Relaxed crystal structures

TaWB3 (Cmcm), relaxed in r2SCAN:
{"group": "Cmcm", "cell": {"a": 3.238, "b": 19.184, "c": 3.093}, "sites": [["Ta", "4c", 0, 0.4292, 0.25], ["W", "4c", 0, 0.7017, 0.25], ["B", "4c", 0, 0.0231, 0.25], ["B", "4c", 0, 0.1178, 0.25], ["B", "4c", 0, 0.83, 0.25]]}

HfW2B4 (Immm), relaxed in PBEsol:
{"group": "Immm", "cell": {"a": 3.257, "b": 13.781, "c": 3.115}, "sites": [["Hf", "2c", 0.5, 0.5, 0], ["W", "4g", 0, 0.1879, 0], ["B", "4g", 0, 0.3633, 0], ["B", "4h", 0, 0.4327, 0.5]]}

TaWB3 (Cmcm), relaxed in PBEsol:
{"group": "Cmcm", "cell": {"a": 3.225, "b": 19.141, "c": 3.085}, "sites": [["Ta", "4c", 0, 0.4293, 0.25], ["W", "4c", 0, 0.7018, 0.25], ["B", "4c", 0, 0.0231, 0.25], ["B", "4c", 0, 0.1177, 0.25], ["B", "4c", 0, 0.83, 0.25]]}
